Relaxed structures from a DFT study of a vacancy of Si next to interstitial F in SiC (P63mc); 4H polytype, on the hexagonal site of Si

They can include metastable forms, forms that only their symmetry keeps from distorting, and reference structures, such as a clean host or a free molecule. Many lattices were held, and may come from another functional. Learned potentials proposed many of the starting structures, and made any amorphous part.

A supercell with the defect (80 C, 1 F and 79 Si atoms, net moment 3 μB), relaxed in HSE06:
160
Lattice="-6.1558 10.6622 0 7.6948 -2.6655 -10.0772 -12.3116 -5.3311 0" pbc="T T T"
Si -1.542 -2.667 -10.076
Si -4.618 2.66 -10.074
C -4.619 -2.832 -8.253
C -6.396 0.144 -8.285
C -2.835 0.149 -8.283
C -6.16 -5.359 -8.194
C -3.076 -5.351 -8.196
C -7.691 -2.668 -8.187
C -1.542 -2.666 -8.184
C 1.54 -2.666 -8.187
C 4.614 -2.674 -8.189
C -9.262 -0.003 -8.19
C 0.031 0.001 -8.188
C 3.089 -0.001 -8.189
C -10.773 2.661 -8.189
C -7.706 2.681 -8.19
C -4.617 2.671 -8.183
C -1.523 2.69 -8.186
C 1.541 2.666 -8.189
C -6.157 5.333 -8.187
C -3.081 5.331 -8.187
C -0.005 5.337 -8.189
F -4.625 -1.474 -7.776
Si -4.616 -6.232 -7.559
Si -6.189 -3.605 -7.554
Si -3.048 -3.598 -7.554
Si 0.001 -3.554 -7.557
Si -7.722 -0.893 -7.553
Si -1.512 -0.89 -7.552
Si 1.553 -0.889 -7.559
Si 4.614 -0.904 -7.56
Si -9.236 1.774 -7.561
Si 0.003 1.778 -7.559
Si 3.077 1.775 -7.56
Si -7.696 4.441 -7.559
Si -4.619 4.447 -7.556
Si 1.525 4.442 -7.56
Si -1.537 4.454 -7.558
Si -3.081 7.104 -7.559
Si -0.001 7.107 -7.56
Si -6.16 1.804 -7.549
Si -3.072 1.808 -7.55
C -7.694 -6.223 -5.665
C -9.233 -3.554 -5.666
C -6.158 -3.558 -5.665
C -3.08 -3.554 -5.666
C -10.777 -0.89 -5.663
C -7.701 -0.89 -5.662
C -1.535 -0.889 -5.662
C 1.542 -0.89 -5.664
C -12.313 1.776 -5.664
C -9.235 1.776 -5.664
C -6.158 1.783 -5.66
C -3.078 1.784 -5.66
C 0 1.777 -5.663
C -10.773 4.441 -5.664
C -7.698 4.444 -5.663
C -4.62 4.443 -5.661
C -1.541 4.445 -5.662
C -6.159 7.108 -5.663
C -3.08 7.107 -5.663
C -4.618 -0.882 -5.371
Si -6.156 -5.336 -5.039
Si -7.695 -2.665 -5.039
Si -4.618 -2.685 -5.017
Si -1.54 -2.663 -5.039
Si -9.238 0.001 -5.04
Si -6.179 0.015 -5.025
Si -3.056 0.015 -5.026
Si 0.005 0.001 -5.041
Si 3.08 0.001 -5.044
Si -10.773 2.664 -5.042
Si -7.697 2.668 -5.041
Si -4.617 2.667 -5.036
Si -1.537 2.668 -5.042
Si 1.541 2.665 -5.044
Si -9.235 5.331 -5.04
Si -6.157 5.332 -5.039
Si -3.079 5.332 -5.04
Si -0.001 5.332 -5.041
Si -4.618 7.996 -5.043
Si -1.54 7.995 -5.042
C -9.231 -5.33 -3.157
C -10.769 -2.669 -3.156
C -12.312 -0.003 -3.15
C 0.003 -0.001 -3.151
C -13.852 2.663 -3.153
C -10.771 2.665 -3.152
C -7.693 2.664 -3.153
C -1.539 2.662 -3.153
C -9.234 5.332 -3.153
C -7.697 7.996 -3.151
C -4.621 7.993 -3.156
C -7.694 -2.668 -3.149
C -4.618 -2.684 -3.124
C -9.236 -0.001 -3.149
C -6.17 0.006 -3.127
C -3.065 0.005 -3.128
C -4.616 2.664 -3.147
C -12.312 5.327 -3.149
C -6.156 5.33 -3.15
C -3.079 5.329 -3.15
Si -10.769 -4.446 -2.524
Si -7.693 -4.445 -2.52
Si -12.309 -1.787 -2.534
Si -9.232 -1.778 -2.521
Si -6.156 -1.778 -2.514
Si -3.078 -1.779 -2.516
Si -13.852 0.887 -2.525
Si -10.772 0.888 -2.524
Si -7.702 0.893 -2.509
Si -4.616 0.887 -2.516
Si -1.531 0.888 -2.512
Si -15.396 3.556 -2.534
Si -12.312 3.552 -2.523
Si -9.226 3.558 -2.531
Si -6.154 3.553 -2.52
Si -3.076 3.552 -2.521
Si -10.772 6.208 -2.507
Si -7.694 6.219 -2.52
Si -4.617 6.218 -2.521
Si -6.156 8.884 -2.523
C -10.771 -4.448 -0.629
C -12.31 -1.803 -0.644
C -9.233 -1.779 -0.624
C -6.156 -1.779 -0.619
C -13.848 0.885 -0.626
C -10.775 0.886 -0.625
C -7.699 0.89 -0.615
C -4.616 0.887 -0.62
C -1.536 0.882 -0.62
C -15.403 3.558 -0.649
C -12.311 3.552 -0.627
C -9.217 3.561 -0.646
C -6.15 3.553 -0.624
C -3.073 3.551 -0.624
C -13.849 6.217 -0.623
C -10.772 6.212 -0.614
C -7.692 6.22 -0.625
C -4.613 6.218 -0.624
C -9.235 8.881 -0.621
C -6.158 8.883 -0.627
Si -12.312 -0.032 -0.059
Si -10.769 -2.677 -0.01
Si -7.695 -2.669 0
Si -6.158 -0.001 0
Si -3.079 -0.006 -0.002
Si -13.859 2.669 -0.028
Si -10.764 2.672 -0.026
Si -7.691 2.667 0
Si -4.614 2.663 -0.002
Si -1.54 2.654 -0.006
Si -15.39 5.327 -0.004
Si -9.229 5.33 0.001
Si -6.154 5.33 -0.003
Si -3.076 5.328 -0.002
Si -10.775 7.992 0
Si -7.696 7.995 -0.002
Si -4.62 7.995 -0.005
Si -6.154 10.657 -0.003

A supercell with the defect (80 C, 1 F and 79 Si atoms, net moment 1 μB), relaxed in HSE06:
160
Lattice="-6.1558 10.6622 0 7.6948 -2.6655 -10.0772 -12.3116 -5.3311 0" pbc="T T T"
Si -0.002 -5.334 -10.075
Si -1.543 -2.665 -10.075
Si 1.537 -2.665 -10.072
Si 4.617 -2.667 -10.073
Si 3.081 0.001 -10.075
Si -4.618 2.659 -10.075
Si -1.534 2.664 -10.076
Si -3.079 5.327 -10.072
Si 0.001 5.331 -10.076
C -4.618 -2.918 -8.296
C -6.385 0.126 -8.297
C -2.842 0.131 -8.296
C -6.166 -5.348 -8.187
C -3.071 -5.343 -8.19
C -7.696 -2.666 -8.187
C -1.536 -2.666 -8.183
C 1.541 -2.665 -8.184
C 4.613 -2.672 -8.185
C -9.261 0 -8.19
C 0.029 0.002 -8.187
C 3.086 0 -8.187
C -10.774 2.667 -8.188
C -7.704 2.679 -8.19
C -4.616 2.665 -8.183
C -1.524 2.687 -8.186
C 1.54 2.667 -8.189
C -6.155 5.331 -8.185
C -3.081 5.33 -8.184
C -0.005 5.337 -8.187
Si -4.617 -6.22 -7.561
Si -6.172 -3.568 -7.556
Si -3.066 -3.561 -7.555
Si 0.001 -3.555 -7.557
Si -7.72 -0.894 -7.559
Si -1.513 -0.892 -7.556
Si 1.552 -0.888 -7.558
Si 4.614 -0.898 -7.559
Si -9.237 1.776 -7.562
Si -6.159 1.791 -7.555
Si -3.07 1.796 -7.556
Si 0.004 1.778 -7.56
Si 3.078 1.777 -7.56
Si -7.695 4.443 -7.558
Si -4.619 4.442 -7.556
Si 1.526 4.443 -7.56
Si -1.537 4.452 -7.558
Si -3.08 7.104 -7.557
Si 0 7.11 -7.56
F -4.615 -0.897 -6.918
C -7.696 -6.221 -5.663
C -9.232 -3.553 -5.665
C -6.156 -3.553 -5.66
C -3.081 -3.551 -5.661
C -10.776 -0.889 -5.664
C -7.695 -0.888 -5.661
C -1.539 -0.888 -5.66
C 1.541 -0.889 -5.662
C -12.313 1.777 -5.665
C -9.235 1.777 -5.665
C -6.156 1.774 -5.661
C -3.079 1.775 -5.661
C 0 1.777 -5.663
C -10.773 4.443 -5.665
C -7.696 4.443 -5.662
C -4.62 4.44 -5.661
C -1.541 4.444 -5.663
C -6.159 7.108 -5.662
C -3.081 7.106 -5.663
C -4.617 -0.888 -5.477
Si -6.156 -5.334 -5.042
Si -7.695 -2.664 -5.036
Si -4.617 -2.708 -4.989
Si -1.54 -2.664 -5.037
Si -9.238 0.002 -5.043
Si -6.193 0.021 -4.992
Si -3.041 0.021 -4.991
Si 0.005 0.002 -5.04
Si 3.08 0.003 -5.043
Si -10.773 2.667 -5.044
Si -7.696 2.667 -5.042
Si -4.617 2.665 -5.036
Si -1.537 2.668 -5.043
Si 1.541 2.666 -5.043
Si -9.234 5.331 -5.042
Si -6.156 5.331 -5.038
Si -3.08 5.331 -5.041
Si -0.001 5.332 -5.043
Si -4.619 7.996 -5.042
Si -1.54 7.996 -5.043
C -9.233 -5.328 -3.156
C -10.769 -2.667 -3.156
C -12.312 -0.002 -3.156
C -9.233 -0.001 -3.152
C -13.853 2.665 -3.156
C -10.771 2.666 -3.156
C -7.691 2.663 -3.154
C -1.541 2.663 -3.155
C -12.311 5.331 -3.151
C -9.234 5.335 -3.154
C -3.08 5.329 -3.153
C -4.621 7.995 -3.156
C -7.694 -2.666 -3.146
C -4.618 -2.675 -3.116
C -6.163 0.003 -3.118
C -3.071 0.003 -3.118
C 0.001 0.001 -3.149
C -4.616 2.664 -3.147
C -6.156 5.33 -3.149
C -7.696 7.997 -3.147
Si -10.77 -4.442 -2.522
Si -7.694 -4.444 -2.519
Si -12.31 -1.783 -2.534
Si -9.234 -1.777 -2.519
Si -6.16 -1.78 -2.503
Si -3.074 -1.78 -2.504
Si -13.852 0.888 -2.53
Si -10.772 0.888 -2.529
Si -7.702 0.894 -2.505
Si -4.616 0.893 -2.504
Si -1.53 0.892 -2.506
Si -15.396 3.557 -2.534
Si -12.312 3.553 -2.528
Si -9.226 3.558 -2.532
Si -6.154 3.555 -2.519
Si -3.075 3.554 -2.519
Si -10.772 6.208 -2.505
Si -7.693 6.22 -2.519
Si -4.616 6.22 -2.521
Si -6.155 8.886 -2.52
C -15.403 3.561 -0.65
C -10.771 -4.442 -0.627
C -12.31 -1.791 -0.649
C -9.232 -1.776 -0.622
C -6.156 -1.778 -0.613
C -13.851 0.888 -0.638
C -10.77 0.888 -0.636
C -7.697 0.891 -0.614
C -4.616 0.889 -0.614
C -1.536 0.888 -0.616
C -12.311 3.553 -0.634
C -9.217 3.563 -0.648
C -6.15 3.554 -0.624
C -3.074 3.554 -0.623
C -13.848 6.218 -0.622
C -10.772 6.214 -0.613
C -7.692 6.222 -0.624
C -4.614 6.22 -0.625
C -9.234 8.883 -0.614
C -6.158 8.887 -0.625
Si -12.309 -5.331 0
Si -13.848 -2.666 0
Si -10.774 -2.667 -0.005
Si -15.387 0.001 -0.003
Si -12.313 -0.003 -0.039
Si -13.857 2.665 -0.037
Si -10.766 2.667 -0.036
Si -7.691 2.669 0.001
Si -15.392 5.329 -0.005
Si -6.154 5.331 -0.002
Si -4.619 7.998 -0.004
